Relaxed structures: amorphous SiO2/HfO2 with an oxide layer of 75% C and 25% Sc

Each slab has the added oxide between SiO2 below and HfO2 above. Learned potentials melted, quenched and relaxed it. DFT then relaxed only its middle, for up to 12 steps.

A slab (C6Hf24O111Sc2Si24), relaxed in r2SCAN:
167
Lattice="10.5 0 0 0 10.5 0 0 0 30" pbc="T T F"
O 3.676 7.601 5.263
O 3.082 10.198 5.397
O 5.307 5.463 5.479
O 2.122 2.226 5.56
O 2.661 4.949 5.554
O 0.123 4.007 5.755
O 5.762 9.239 5.77
Si 3.829 6.07 5.86
Si 4.127 9.036 5.942
O 0.396 0.261 5.988
O 7.866 4.524 6.012
O 7.292 7.121 6.003
Si 1.979 0.696 6.136
O 8.884 2.026 6.113
Si 1.704 3.715 6.117
O 8.358 9.813 6.067
Si 9.169 3.607 6.437
Si 6.698 5.622 6.359
Si 7.172 8.71 6.436
Si 9.377 0.523 6.565
O 3.804 6.419 7.443
O 4.008 9.13 7.559
O 2.336 0.606 7.73
O 1.901 3.538 7.719
O 6.119 5.39 7.911
O 9.402 3.874 8.022
O 7.287 8.563 8.07
O 9.405 0.626 8.192
O 8.967 6.445 8.306
Si 4.685 5.792 8.634
Si 3.455 10.267 8.554
Si 9.754 5.168 8.927
O 0.86 5.498 8.979
Si 8.414 7.812 8.98
O 4.608 0.813 9.077
Si 2.022 4.353 9.124
O 3.607 4.716 9.24
O 9.709 8.791 9.204
Si 9.834 10.373 9.58
O 2.777 9.317 9.704
O 4.938 6.779 9.894
O 0.813 0.255 10.155
O 9.251 4.858 10.424
O 7.839 7.577 10.443
O 1.525 3.651 10.531
Si 4.551 1.344 10.618
O 8.794 0.211 10.803
O 3.713 2.675 10.927
O 6.615 5.113 10.899
O 6.068 1.699 11.002
Si 2.135 10.13 10.953
Si 5.477 6.208 11.306
O 3.584 0.309 11.44
Si 8.09 4.862 11.521
Si 2.324 2.909 11.738
Si 7.695 7.574 12.05
O 7.982 3.377 12.166
O 4.397 5.407 12.17
O 6.092 7.386 12.241
Si 6.744 2.322 12.347
Si 8.58 0.004 12.41
O 1.442 1.706 12.354
O 1.549 9.626 12.382
O 8.372 6.144 12.53
O 8.233 8.931 12.696
O 7.402 0.977 12.983
O 5.559 3.106 13.149
O 2.824 3.67 13.097
O 9.896 0.373 13.247
Si 1.012 0.412 13.301
Si 4.376 4.239 13.304
O 1.947 6.467 13.8
C 2.772 7.289 13.773
O 3.595 8.099 13.763
O 1.504 0.48 14.804
O 8.833 2.652 14.835
O 4.33 4.815 14.772
C 9.896 3.063 14.993
O 0.488 3.444 15.171
O 8.273 7.598 15.421
O 5.327 1.454 15.619
Sc 2.566 4.554 15.627
C 8.41 6.454 15.554
O 8.529 5.305 15.677
O 5.624 8.901 15.737
C 5.916 2.312 16.11
C 4.548 8.992 16.12
O 0.923 5.923 16.428
O 3.447 9.075 16.532
O 6.56 3.181 16.561
Sc 1.128 0.233 16.784
O 2.997 3.18 16.84
O 3.057 6.157 16.91
O 10.341 9.375 16.875
C 1.824 6.436 17.136
O 0.789 1.672 18.235
O 1.569 7.227 18.166
O 8.362 7.39 18.535
O 5.105 2.142 18.612
O 8.449 2.121 18.641
O 5.044 7.412 18.645
O 1.728 9.799 18.587
Hf 3.428 3.413 18.735
O 5.085 4.643 18.665
O 8.525 4.592 18.707
Hf 9.981 8.661 18.665
O 5.006 9.88 18.693
O 8.309 9.88 18.698
O 1.443 4.366 18.8
Hf 6.775 3.33 19.03
Hf 10.157 3.255 19.048
Hf 3.356 8.602 19
Hf 6.711 8.561 19.091
O 3.068 1.846 20.038
Hf 1.392 0.688 20.093
Hf 4.953 0.786 20.137
Hf 8.531 6.014 20.127
O 10.347 7.09 20.093
Hf 8.447 0.752 20.171
Hf 1.473 5.854 20.184
Hf 4.991 5.983 20.162
O 3.135 7.115 20.313
O 6.724 1.895 20.481
O 10.235 1.92 20.543
O 6.764 7.129 20.497
O 10.223 9.844 20.453
O 3.3 4.616 20.591
O 6.744 4.613 20.622
O 3.254 9.846 20.628
O 10.21 4.617 20.665
O 6.693 9.87 20.655
O 1.48 0.504 22.282
O 4.98 0.506 22.276
O 8.471 0.506 22.279
O 1.482 5.755 22.287
O 4.984 5.758 22.288
O 8.473 5.756 22.29
O 1.484 3.226 22.475
O 4.981 3.229 22.48
O 8.479 3.23 22.478
O 1.483 8.476 22.478
O 4.986 8.476 22.481
O 8.482 8.476 22.478
Hf 3.233 4.343 22.769
Hf 6.731 4.346 22.772
Hf 10.233 4.343 22.767
Hf 3.235 9.59 22.762
Hf 6.732 9.592 22.762
Hf 10.232 9.591 22.763
Hf 1.482 1.754 23.865
Hf 4.981 1.752 23.865
Hf 8.479 1.755 23.864
Hf 1.483 7.006 23.87
Hf 4.984 7.005 23.875
Hf 8.482 7.006 23.874
O 3.234 0.456 24.235
O 6.727 0.459 24.236
O 10.225 0.459 24.235
O 3.233 5.708 24.244
O 10.233 5.709 24.242
O 3.23 2.898 24.294
O 6.73 2.901 24.294
O 10.233 2.899 24.287
O 6.73 5.709 24.252
O 3.233 8.151 24.292
O 6.735 8.154 24.297
O 10.233 8.152 24.293

A slab (C6Hf24O111Sc2Si24), relaxed in r2SCAN:
167
Lattice="10.5 0 0 0 10.5 0 0 0 30" pbc="T T F"
O 2.317 4.683 5.256
O 4.77 3.497 5.449
O 10.159 4.002 5.418
O 4.715 6.122 5.527
O 7.372 3.883 5.808
Si 3.841 4.795 5.848
O 1.594 2.268 6.03
Si 1.159 3.825 6.044
O 6.919 7.622 6.06
O 6.469 1.469 6.281
Si 6.066 3.047 6.332
O 2.811 0.039 6.402
Si 8.874 3.632 6.37
O 8.157 9.908 6.403
Si 5.41 7.195 6.536
O 4.389 8.449 6.604
O 8.982 2.022 6.663
O 9.612 7.793 6.817
Si 8.081 8.376 6.944
Si 7.846 0.887 6.959
Si 2.26 1.358 7.178
Si 3.17 9.232 7.295
O 3.602 4.779 7.447
O 1.856 8.238 7.462
O 1.033 4.197 7.631
O 8.996 4.578 7.692
O 5.712 3.369 7.904
Si 0.318 7.854 7.937
O 3.384 2.216 7.991
O 5.585 6.609 8.051
O 1.217 0.791 8.281
Si 4.162 3.597 8.39
O 7.768 0.681 8.544
Si 10.361 4.846 8.545
O 7.567 8.204 8.503
O 0.245 6.421 8.711
O 3.718 9.927 8.672
O 10.392 9.069 8.914
Si 6.703 6.993 9.194
O 5.556 1.382 9.425
Si 0.536 10.409 9.578
O 7.626 3.098 9.731
O 7.636 5.754 9.654
Si 4.405 0.353 9.779
Si 7.162 1.586 9.751
O 3.995 3.938 9.906
O 9.911 4.348 10.007
Si 8.299 4.438 10.364
O 1.444 2.245 10.534
O 6.002 7.64 10.489
O 9.781 0.36 10.56
O 1.685 10.036 10.673
O 7.377 0.942 11.197
O 4.133 0.093 11.291
C 0.656 2.369 11.419
Si 4.133 4.277 11.51
Si 8.577 10.432 11.622
O 5.653 4.837 11.668
O 7.912 8.956 11.655
O 8.167 4.46 11.954
O 3.064 5.338 12.011
O 10.398 7.413 12.049
Si 6.62 7.986 11.976
Si 2.634 10.214 12.011
O 4.078 2.788 12.193
O 10.34 2.453 12.266
Si 6.857 5.075 12.742
C 0.731 6.969 12.686
O 2.809 8.791 12.742
O 7.144 6.685 12.755
O 5.431 8.646 12.826
O 2.356 0.94 13.02
O 9.176 0.194 13.126
Si 3.207 2.309 13.512
O 2.167 3.447 13.836
Si 4.077 8.46 13.782
Sc 2.42 5.411 13.966
O 7.203 0.308 14.185
O 6.58 4.433 14.155
C 8.494 0.118 14.304
O 3.819 7.067 14.517
O 4.369 2.016 14.671
O 0.203 5.212 14.747
O 4.218 9.77 14.755
O 9.098 10.383 15.303
Hf 5.592 0.474 15.417
O 3.719 4.721 15.491
Sc 5.401 3.798 15.579
C 0.582 5.57 15.867
O 1.706 6.267 15.936
O 1.712 1.053 16.006
O 8.939 2.534 16.164
O 5.991 2.112 16.737
C 9.48 1.819 16.884
O 0.008 5.274 17.002
Hf 3.59 5.995 16.965
O 5.766 9.759 16.953
C 1.972 0.656 17.084
O 5.467 5.117 17.225
O 10.015 1.163 17.683
O 2.242 0.217 18.153
O 2.799 4.534 18.291
O 4.649 7.31 18.345
O 2.058 7.047 18.474
O 7.584 4.038 18.641
O 7.577 0.399 18.68
Hf 6.435 2.19 18.674
Hf 0.993 5.423 18.813
O 7.246 7.509 18.797
Hf 6.082 9.294 18.782
Hf 6.098 5.701 19.009
O 5.044 0.821 19.258
O 0.212 3.512 19.516
O 5.227 3.571 19.528
O 9.798 5.979 19.773
O 9.819 9.17 19.8
Hf 3.355 7.466 20.044
O 9.748 2.357 20.058
Hf 3.375 0.286 20.241
Hf 8.836 0.335 20.187
Hf 3.468 4.024 20.206
Hf 8.761 4.146 20.203
Hf 8.665 7.603 20.209
O 4.617 9.077 20.177
O 4.606 5.833 20.397
O 2.616 2.18 20.609
O 7.548 2.207 20.67
O 2.072 5.639 20.67
O 7.441 5.701 20.72
O 2.187 9.204 20.671
O 7.417 9.319 20.705
O 3.404 0.467 22.315
O 8.655 0.46 22.323
O 3.402 3.968 22.32
O 8.653 3.965 22.323
O 3.397 7.475 22.317
O 8.649 7.464 22.322
O 0.878 0.467 22.51
O 6.129 0.466 22.516
O 0.877 3.968 22.511
O 6.129 3.967 22.517
O 0.873 7.469 22.511
O 6.124 7.467 22.514
Hf 1.994 2.217 22.801
Hf 7.244 2.216 22.809
Hf 1.991 5.72 22.802
Hf 7.241 5.718 22.808
Hf 1.993 9.218 22.799
Hf 7.243 9.216 22.807
Hf 4.657 0.465 23.901
Hf 9.912 0.464 23.903
Hf 4.657 3.966 23.904
Hf 9.909 3.965 23.904
Hf 4.654 7.468 23.902
Hf 9.907 7.466 23.904
O 0.558 2.215 24.324
O 3.365 2.219 24.272
O 5.806 2.216 24.329
O 8.618 2.218 24.278
O 0.556 5.717 24.326
O 3.362 5.722 24.273
O 5.802 5.717 24.33
O 8.616 5.718 24.277
O 0.558 9.217 24.326
O 3.364 9.223 24.273
O 5.805 9.214 24.329
O 8.616 9.215 24.28

A slab (C6Hf24O111Sc2Si24), relaxed in r2SCAN:
167
Lattice="10.5 0 0 0 10.5 0 0 0 30" pbc="T T F"
O 1.498 8.148 5.214
O 4.139 8.991 5.344
O 9.318 9.075 5.316
O 3.448 6.298 5.634
O 6.758 9.815 5.584
Si 2.994 7.885 5.817
Si 0.307 8.926 6.005
O 0.81 10.486 6.109
Si 8.231 9.89 6.242
Si 5.265 9.789 6.27
O 5.073 0.924 6.445
O 8.931 0.849 6.634
O 4.364 3.748 6.675
O 0.397 2.699 6.887
Si 3.603 5.219 6.895
Si 0.012 1.104 6.997
Si 4.455 2.186 7.282
O 2.082 4.79 7.326
O 2.825 8.132 7.425
O 10.45 8.149 7.424
O 2.952 1.601 7.48
O 5.263 8.869 7.648
O 8.076 9.159 7.675
Si 1.056 3.74 7.995
O 4.382 6.175 8.003
O 8.307 6.559 8.095
Si 4.171 7.804 8.284
Si 9.045 8.014 8.253
O 0.596 0.721 8.495
O 5.297 2.321 8.681
Si 2.056 1.378 8.813
O 6.665 4.502 8.796
O 10.365 4.466 8.802
O 1.795 2.922 9.232
Si 7.49 5.769 9.384
Si 5.818 3.437 9.688
O 4.007 8.517 9.708
O 9.395 8.382 9.813
O 2.768 0.408 9.878
Si 9.922 4.232 10.34
O 4.659 4.387 10.32
O 6.256 6.494 10.3
O 8.607 5.194 10.454
Si 3.78 9.863 10.605
O 9.645 2.654 10.694
O 6.552 2.529 10.798
O 5.086 0.231 10.869
O 0.175 0.084 10.955
Si 4.922 5.813 11.068
Si 10.234 8.988 11.08
O 3.482 6.604 11.209
O 1.036 8.002 11.209
O 0.639 4.69 11.341
O 7.544 0.134 11.553
Si 6.248 1.111 11.579
Si 10.341 1.518 11.665
Si 2.465 7.692 11.937
O 3.194 9.162 11.967
O 1.115 2.312 12.329
O 9.318 8.996 12.441
Si 1.485 3.876 12.473
O 3.095 3.938 12.546
O 5.271 5.424 12.617
O 9.45 1.129 12.946
Si 8.442 10.32 12.887
O 5.9 1.495 13.075
O 2.112 7.083 13.412
Si 4.313 4.465 13.505
O 0.984 4.684 13.866
O 7.653 10.364 14.265
O 5.139 3.503 14.469
Si 1.944 5.925 14.545
O 4.701 8.713 14.611
O 3.458 5.266 14.712
C 3.696 9.246 14.847
Hf 6.676 1.533 14.917
O 7.882 5.645 14.904
Sc 9.443 4.227 15.018
O 8.226 2.775 15.11
O 2.681 9.767 15.056
O 0.537 2.35 15.318
C 0.245 1.229 15.522
O 10.469 0.13 15.74
O 4.87 1.06 15.783
C 7.221 6.214 15.81
O 5.933 6.019 15.979
O 1.348 6.241 15.967
Hf 4.817 4.237 16.391
O 7.728 7.038 16.65
O 7.526 0.951 16.884
C 4.282 1.303 16.901
O 6.358 3.288 16.945
O 9.51 4.456 16.876
O 6.546 9.454 16.955
O 3.751 2.476 17.08
O 3.698 7.486 17.138
C 7.308 10.319 17.487
Hf 5.519 7.737 17.741
O 4.24 0.416 17.785
Hf 8.133 3.161 17.769
O 3.731 4.834 17.904
Hf 2.281 6.303 17.907
Sc 9.171 6.279 18.023
O 10.175 1.934 18.214
O 7.881 10.129 18.599
O 7.892 4.891 18.733
O 1.452 4.456 18.842
O 0.441 6.751 18.75
O 5.629 6.441 19.183
O 4.923 8.956 19.231
C 10.361 1.986 19.382
O 8.284 7.463 19.41
O 7.859 2.3 19.538
Hf 3.145 3.398 19.466
O 2.546 1.58 19.619
Hf 4.126 0.364 19.928
O 2.735 6.807 19.891
O 4.96 2.312 20.001
Hf 7.745 9.161 20.424
O 10.499 2.097 20.509
Hf 0.917 5.623 20.469
Hf 7.316 5.96 20.472
Hf 4.296 7.76 20.773
O 6.17 0.099 20.906
O 9.527 5.158 20.915
Hf 6.703 2.227 21.006
O 3.106 9.491 20.951
O 6.311 4.316 21.067
O 2.543 4.428 21.063
O 9.394 9.755 21.057
O 6.326 7.713 21.212
O 0.85 0.837 22.65
O 4.335 0.829 22.644
O 7.854 0.831 22.649
O 0.851 6.086 22.645
O 4.351 6.082 22.648
O 7.832 6.085 22.65
O 0.845 3.563 22.847
O 4.344 3.553 22.831
O 7.839 3.559 22.837
O 0.85 8.809 22.837
O 4.348 8.805 22.839
O 7.851 8.809 22.847
Hf 2.597 4.676 23.128
Hf 6.089 4.678 23.132
Hf 9.592 4.674 23.13
Hf 2.598 9.927 23.13
Hf 6.097 9.92 23.129
Hf 9.601 9.928 23.136
Hf 0.846 2.09 24.233
Hf 4.341 2.089 24.226
Hf 7.842 2.092 24.228
Hf 0.849 7.342 24.228
Hf 4.347 7.338 24.232
Hf 7.846 7.338 24.234
O 2.593 0.798 24.605
O 6.092 0.798 24.592
O 9.599 0.8 24.607
O 2.599 6.049 24.599
O 6.092 6.046 24.61
O 9.594 6.049 24.596
O 2.599 3.24 24.656
O 6.089 3.239 24.656
O 9.588 3.239 24.655
O 2.597 8.491 24.658
O 6.096 8.488 24.659
O 9.602 8.488 24.659

A slab (C6Hf24O111Sc2Si24), relaxed in r2SCAN:
167
Lattice="10.5 0 0 0 10.5 0 0 0 30" pbc="T T F"
O 9.98 6.447 5.179
O 8.835 9.25 5.2
O 1.002 4.284 5.525
O 8.344 1.584 5.606
Si 9.176 7.733 5.817
O 3.7 4.014 5.943
O 8.813 4.104 5.921
O 4.013 0.08 5.981
O 2.123 1.965 6.046
Si 10.143 5.045 6.019
O 7.734 7.048 6.01
O 5.351 8.254 5.973
Si 8.335 0.041 6.129
O 6.27 3.27 6.191
Si 7.845 2.907 6.442
Si 2.203 3.553 6.351
O 1.362 9.98 6.405
O 6.756 10.362 6.468
Si 2.582 0.539 6.633
O 5.545 5.747 6.561
Si 5.262 9.753 6.597
Si 6.294 7.138 6.691
Si 5.084 4.227 6.759
O 10.095 8.07 7.114
O 9.394 0.018 7.384
Si 0.196 9.522 7.47
O 10.331 5.324 7.622
O 1.98 3.914 7.939
O 7.871 2.614 8.057
O 2.798 0.661 8.232
O 6.611 7.559 8.238
O 4.989 9.603 8.184
O 4.756 4.007 8.328
Si 0.583 4.335 8.668
O 10.26 2.956 8.841
O 0.914 9.46 8.918
Si 5.943 8.688 9.21
Si 8.783 2.59 9.398
Si 2.341 10.03 9.351
O 3.008 8.561 9.527
Si 4.505 4.469 9.836
O 3.562 5.812 9.836
O 0.857 5.077 10.072
O 6.942 9.603 10.101
O 5.19 7.794 10.34
O 9.134 1.35 10.371
O 7.969 3.574 10.411
Si 3.636 7.363 10.392
O 4.097 3.038 10.545
O 5.847 4.98 10.618
O 2.285 0.339 10.722
O 1.264 2.851 11.272
O 5.426 0.629 11.528
Si 6.84 4.042 11.474
Si 1.119 4.434 11.541
Si 6.695 10.056 11.684
Si 1.776 1.416 11.801
Si 4.653 2.053 11.754
O 2.975 7.405 11.874
Si 9.284 1.244 12.001
O 8.072 0.211 12.319
O 5.927 2.964 12.293
O 2.454 4.909 12.307
O 0.343 0.806 12.382
O 10.328 4.814 12.419
O 3.234 1.716 12.575
O 7.666 4.937 12.59
O 6.377 8.802 12.621
O 8.967 2.62 12.833
Si 3.183 6.21 12.968
Si 9.073 4.197 13.221
O 4.728 6.013 13.247
Sc 6.45 6.944 13.252
O 9.491 8.015 13.597
C 9.579 9.021 14.19
O 2.303 6.478 14.342
O 1.392 2.854 14.638
C 2.505 3.123 14.837
O 9.143 4.595 14.75
O 9.669 10.015 14.774
O 3.615 3.385 15.043
O 7.14 6.921 15.016
C 2.699 6.352 15.618
Hf 8.662 6.155 15.91
O 3.715 7.022 15.962
O 6.509 3.368 16.338
O 2.022 5.588 16.343
O 3.928 9.738 16.332
O 9.998 7.562 16.444
C 6.171 2.373 16.821
C 3.156 10.482 16.78
O 2.39 0.776 17.132
O 5.811 1.344 17.233
O 1.3 8.547 17.277
C 0.186 8.089 17.436
O 8.239 5.653 17.652
Hf 4.4 7.825 17.815
Sc 1.949 4.75 18.338
O 6.162 8.272 18.464
O 3.12 3.224 18.623
O 10.062 8.054 18.627
O 3.522 6.266 18.657
O 10.479 0.17 18.919
O 0.505 2.986 18.896
O 3.461 8.99 18.975
O 0.254 5.49 19.212
Hf 1.523 1.288 19.336
O 6.988 2.921 19.341
Hf 8.937 6.301 19.42
O 3.512 1.074 19.928
O 6.96 6.269 20.002
O 8.221 10.052 20.22
Hf 6.79 8.459 20.388
Hf 10.232 9.378 20.363
Hf 7.119 1.271 20.49
Hf 3.626 3.102 20.54
Hf 0.151 3.912 20.608
O 2.17 4.756 20.555
Hf 6.798 4.339 20.698
O 4.815 4.812 20.716
Hf 3.424 6.363 20.666
O 5.661 10.183 20.654
O 8.843 4.801 20.773
Hf 3.586 9.753 20.785
O 1.543 10.236 20.815
O 8.859 7.756 20.951
O 1.642 2.399 21.131
O 4.965 7.714 21.14
O 8.74 2.195 21.21
O 5.458 2.379 21.236
O 1.974 7.616 21.158
O -0.001 3.679 22.769
O 3.498 3.677 22.772
O 7.002 3.682 22.774
O 0.004 8.928 22.781
O 3.513 8.931 22.779
O 7.008 8.933 22.784
O 0.004 1.154 22.963
O 3.504 1.155 22.969
O 7.004 1.159 22.976
O 0.004 6.407 22.967
O 3.504 6.408 22.967
O 7.004 6.409 22.974
Hf 1.753 2.273 23.253
Hf 5.253 2.273 23.26
Hf 8.755 2.274 23.257
Hf 1.755 7.524 23.262
Hf 5.255 7.525 23.266
Hf 8.755 7.527 23.267
Hf 0.002 4.937 24.352
Hf 3.5 4.938 24.353
Hf 7.002 4.938 24.358
Hf 0.006 10.191 24.359
Hf 3.505 10.189 24.361
Hf 7.005 10.191 24.365
O 1.751 3.648 24.722
O 5.251 3.648 24.727
O 8.753 3.649 24.726
O 1.757 8.899 24.731
O 5.256 8.901 24.736
O 8.756 8.9 24.739
O 1.752 0.841 24.785
O 5.252 0.841 24.79
O 8.759 0.842 24.787
O 1.753 6.087 24.783
O 5.25 6.087 24.789
O 8.755 6.088 24.787

A slab (C6Hf24O111Sc2Si24), relaxed in r2SCAN:
167
Lattice="10.5 0 0 0 10.5 0 0 0 30" pbc="T T F"
O 6.786 10.088 5.262
O 1.712 0.873 5.39
O 9.535 0.22 5.467
O 4.285 0.281 5.455
O 4.627 8.132 5.521
O 7.779 2.079 5.821
O 3.583 2.873 5.814
O 4.343 5.45 5.769
O 2.183 6.984 5.837
Si 5.308 9.598 5.872
Si 8.001 0.454 6
Si 3.167 1.306 6.023
O 9.868 6.897 6.146
Si 0.483 0.132 6.202
Si 3.774 6.914 6.233
O 8.024 4.979 6.413
O 0.832 9.074 6.475
Si 4.42 4.039 6.597
Si 0.841 7.464 6.624
Si 7.532 3.424 6.745
O 5.934 3.531 6.803
Si 8.569 6.41 7.035
O 7.524 7.674 7.277
O 5.565 9.463 7.469
O 7.997 10.326 7.529
O 0.487 0.898 7.649
O 3.092 1.121 7.628
O 3.866 6.94 7.877
Si 7.041 9.083 8.031
O 8.294 2.97 8.096
O 3.903 4.361 8.111
O 1.005 6.893 8.148
O 9.058 6.115 8.546
Si 1.804 0.98 8.593
Si 3.947 5.738 8.984
Si 10.37 6.706 9.296
O 1.971 10.085 9.374
Si 8.296 2.507 9.649
O 6.897 8.937 9.625
O 1.772 2.188 9.658
O 5.374 5.912 9.773
O 9.501 1.463 9.98
O 10.204 8.173 9.979
O 6.93 1.759 10.184
O 2.85 5.612 10.158
O 4.328 9.4 10.312
O 0.201 5.701 10.505
O 8.462 3.747 10.689
Si 2.838 9.832 10.715
Si 5.82 9.089 10.838
Si 2.037 2.1 11.267
Si 5.657 6.165 11.361
Si 0.35 8.622 11.411
Si 9.842 1.087 11.538
O 1.988 8.667 11.452
O 2.865 0.728 11.552
Si 6.924 1.235 11.739
O 2.907 3.377 11.694
Si 2.984 4.989 11.67
O 5.72 7.735 11.689
O 10.258 10.06 11.747
O 7.092 5.613 11.79
O 6.309 10.264 11.818
O 0.579 2.038 12.001
Si 8.181 4.482 12.098
Si 0.251 5.915 12.127
O 4.445 5.468 12.202
O 8.439 1.278 12.331
O 10.444 7.47 12.473
O 1.756 5.526 12.569
O 5.977 2.188 12.68
O 9.57 4.998 12.723
O 7.581 3.613 13.348
C 6.362 3.096 13.603
O 7.503 7.732 14.272
O 5.706 3.399 14.544
O 1.483 10.245 14.725
O 4.051 7.904 14.91
O 0.271 6.127 15.024
C 3.749 6.774 15.077
O 3.53 5.649 15.177
O 0.032 1.388 15.266
C 7.168 7.744 15.38
C 0.945 0.539 15.544
C 10.269 6.965 15.645
O 4.417 0.327 15.921
O 9.709 7.788 16.245
Sc 2.869 9.489 16.247
O 6.787 7.733 16.484
O 6.558 0.468 16.592
Hf 9.878 2.877 16.635
C 5.309 0.775 16.707
O 2.048 7.803 16.685
O 1.415 0.45 16.778
O 8.235 3.812 16.804
O 0.8 4.09 17.043
O 5.005 1.475 17.773
O 10.153 1.795 18.252
Sc 7.008 4.265 18.381
O 5.694 5.96 18.425
O 2.928 9.562 18.427
O 2.981 5.802 18.547
O 8.193 5.96 18.57
Hf 1.84 7.63 18.615
O 5.554 9.173 18.563
O 8.075 9.351 18.603
Hf 6.732 0.459 18.761
O 7.567 2.281 18.813
O 2.433 2.381 18.785
Hf 1.598 4.318 18.837
Hf 6.825 7.568 18.934
Hf 1.397 0.57 18.956
O 0.457 9.093 19.035
O 0.513 6.226 19.182
O 5.272 3.831 19.707
O 10.497 3.894 20
Hf 4.377 5.721 19.996
Hf 4.037 2.315 20.076
Hf 9.171 2.298 20.063
Hf 9.344 5.674 20.125
Hf 4.226 9.332 20.083
Hf 9.344 9.46 20.135
O 5.295 0.667 20.226
O 0.025 0.69 20.422
O 5.476 7.513 20.442
O 2.881 7.683 20.447
O 8.045 4.114 20.542
O 8.336 7.591 20.544
O 2.769 0.498 20.558
O 8.007 0.514 20.564
O 2.887 4.141 20.597
O 4 2.333 22.218
O 9.251 2.329 22.215
O 4.001 5.832 22.217
O 9.25 5.828 22.215
O 4 9.33 22.217
O 9.25 9.328 22.216
O 1.472 2.329 22.414
O 6.723 2.329 22.412
O 1.472 5.831 22.412
O 6.721 5.829 22.41
O 1.472 9.331 22.413
O 6.721 9.329 22.411
Hf 2.584 0.581 22.701
Hf 7.835 0.579 22.697
Hf 2.585 4.082 22.701
Hf 7.836 4.079 22.698
Hf 2.586 7.581 22.7
Hf 7.835 7.58 22.698
Hf 5.25 2.329 23.803
Hf 10.498 2.329 23.801
Hf 5.248 5.828 23.801
Hf 10.497 5.828 23.801
Hf 5.249 9.328 23.802
Hf 10.499 9.328 23.802
O 1.143 0.579 24.225
O 3.951 0.582 24.175
O 6.393 0.579 24.224
O 9.2 0.582 24.173
O 1.142 4.079 24.223
O 3.951 4.086 24.177
O 6.393 4.078 24.223
O 9.201 4.081 24.174
O 1.143 7.58 24.225
O 3.952 7.582 24.176
O 6.394 7.578 24.221
O 9.201 7.58 24.173
